Relaxed surfaces of ZnCu2Ge3Li6 (Imm2)

Miller indices refer to the conventional cell with roughly a = 4.2 Å, b = 12.6 Å, c = 6.0 Å. A slab's termination, or an adsorbate's site, needn't be the most stable one. Unless it was free, the lattice is the bulk crystal's, which may come from another functional.

A (031) slab (6 Cu, 9 Ge, 18 Li and 3 Zn atoms), relaxed in r2SCAN+rVV10 with the first 12 atoms held:
36
Lattice="4.1997 0 0 2.0999 10.9353 0 0 0 23.6395" pbc="T T F"
Li 4.2 2.423 10.514
Li 2.1 6.069 10.546
Li 4.2 9.745 10.504
Ge 2.1 3.603 11.346
Ge 4.2 0.002 11.434
Ge 4.2 7.346 11.359
Cu 2.1 1.215 12.244
Zn 4.2 4.871 12.24
Cu 2.1 8.515 12.229
Li 4.2 9.729 13.041
Li 4.2 2.387 13.115
Li 2.1 6.139 13.135
Li 2.102 1.247 6.844
Li 2.101 8.453 6.849
Li 4.2 4.888 6.889
Ge 4.201 9.665 7.899
Ge 4.201 2.498 7.956
Ge 2.1 6.073 8.052
Zn 0.001 0.007 8.541
Cu 2.101 3.657 8.629
Cu 4.2 7.275 8.645
Li 4.2 4.848 9.537
Li 2.1 1.235 9.593
Li 2.1 8.505 9.591
Li 0 0 14.062
Li 2.1 3.671 14.052
Li 4.199 7.298 14.06
Ge 2.099 1.271 15.18
Ge 4.198 4.864 15.209
Ge 2.099 8.47 15.2
Cu 4.198 2.451 15.494
Cu 2.098 6.068 15.513
Zn 4.198 9.747 15.627
Li 2.099 3.65 16.621
Li 4.199 0.127 16.698
Li 4.199 7.221 16.673

A (101) slab (6 Cu, 9 Ge, 18 Li and 3 Zn atoms), relaxed in r2SCAN+rVV10 with the first 12 atoms held:
36
Lattice="7.2815 0 0 -3.6337 6.31 0 0 0 23.6019" pbc="T T F"
Li 4.82 0.031 10.502
Li -2.379 4.193 10.502
Li 1.18 2.041 10.56
Cu 6.054 2.093 11.378
Zn 2.421 4.187 11.381
Cu -1.207 6.291 11.378
Ge 0.013 0.023 12.204
Ge 3.66 2.041 12.254
Ge -0.058 4.191 12.254
Li 1.209 2.092 13.088
Li 4.822 4.194 13.099
Li 1.228 6.271 13.099
Li 3.707 2.081 6.966
Li -0.047 4.251 6.966
Li 3.617 6.256 6.968
Zn 1.204 2.083 8.005
Cu 4.855 4.192 8.118
Cu 1.21 6.299 8.118
Ge 2.439 4.218 8.34
Ge 6.029 2.09 8.48
Ge -1.197 6.268 8.48
Li 3.615 2.112 9.573
Li 0.026 4.187 9.573
Li 3.628 6.275 9.566
Li 6.052 2.093 14.01
Li -1.206 6.29 14.01
Li 2.411 4.17 14.103
Cu 3.637 2.072 14.966
Cu -0.02 4.185 14.966
Zn 3.638 6.292 15.089
Ge 1.232 2.132 15.66
Ge 4.872 4.128 15.657
Ge 1.146 6.282 15.657
Li 6.059 2.08 16.759
Li 2.414 4.175 16.785
Li -1.221 6.288 16.759

A (100) slab (10 Cu, 15 Ge, 30 Li and 5 Zn atoms), relaxed in r2SCAN+rVV10:
60
Lattice="5.9569 0 0 0 12.6079 0 0 0 22.5394" pbc="T T F"
Li 2.802 0 6.709
Li 2.778 4.234 6.793
Li 2.778 8.374 6.793
Ge 1.333 6.304 7.034
Li 4.617 6.304 6.996
Ge 1.423 2.134 7.147
Li 4.545 2.145 7.088
Ge 1.423 10.473 7.147
Li 4.545 10.463 7.088
Zn 0.171 0 7.197
Cu 0.193 4.202 7.35
Cu 0.193 8.406 7.35
Ge 4.356 0 9.06
Ge 4.437 4.168 9.077
Zn 2.931 6.304 9.078
Ge 4.437 8.44 9.077
Li 1.632 0 9.213
Cu 2.984 2.095 9.164
Li 5.933 6.304 9.204
Cu 2.984 10.513 9.164
Li 5.922 2.08 9.257
Li 1.545 4.153 9.304
Li 1.545 8.454 9.304
Li 5.922 10.528 9.257
Zn 0.028 0 11.27
Li 3.012 0 11.27
Ge 1.542 2.14 11.27
Li 4.407 2.148 11.27
Li 3.054 4.235 11.27
Cu 5.92 4.203 11.27
Ge 1.452 6.304 11.27
Li 4.486 6.304 11.27
Li 3.054 8.373 11.27
Cu 5.92 8.404 11.27
Ge 1.542 10.467 11.27
Li 4.407 10.46 11.27
Li 1.545 4.153 13.235
Li 1.545 8.454 13.235
Li 1.632 0 13.326
Li 5.922 2.08 13.283
Li 5.933 6.304 13.336
Li 5.922 10.528 13.283
Cu 2.984 2.095 13.375
Cu 2.984 10.513 13.375
Ge 4.356 0 13.479
Ge 4.437 4.168 13.462
Zn 2.931 6.304 13.461
Ge 4.437 8.44 13.462
Cu 0.193 4.202 15.19
Cu 0.193 8.406 15.19
Zn 0.171 0 15.342
Ge 1.423 2.134 15.393
Ge 1.423 10.473 15.393
Li 4.545 2.145 15.451
Ge 1.333 6.304 15.506
Li 4.617 6.304 15.543
Li 4.545 10.463 15.451
Li 2.778 4.234 15.746
Li 2.778 8.374 15.746
Li 2.802 0 15.831

A (010) slab (4 Cu, 6 Ge, 12 Li and 2 Zn atoms), relaxed in r2SCAN+rVV10 with the first 8 atoms held:
24
Lattice="4.1997 0 0 0 5.9569 0 0 0 24.6725" pbc="T T F"
Zn 0 0.004 11.299
Li 2.1 1.556 11.299
Li 0 2.965 11.299
Ge 2.1 4.409 11.299
Li 2.1 0.007 13.374
Ge 0 1.518 13.446
Cu 2.1 2.976 13.409
Li 0 4.435 13.445
Li 0 3.217 6.736
Li 2.1 1.398 7.092
Ge 2.1 4.615 7.167
Cu 0 5.795 7.358
Ge 0 1.6 9.013
Cu 2.1 2.991 9.154
Li 0 4.356 9.245
Li 2.1 0.055 9.273
Cu 0 0.007 15.432
Li 2.1 1.36 15.499
Li 0 3.003 15.504
Ge 2.1 4.597 15.597
Zn 2.1 2.876 17.484
Ge 0 1.494 17.57
Li 0 4.598 17.568
Li 2.1 0.39 18.538
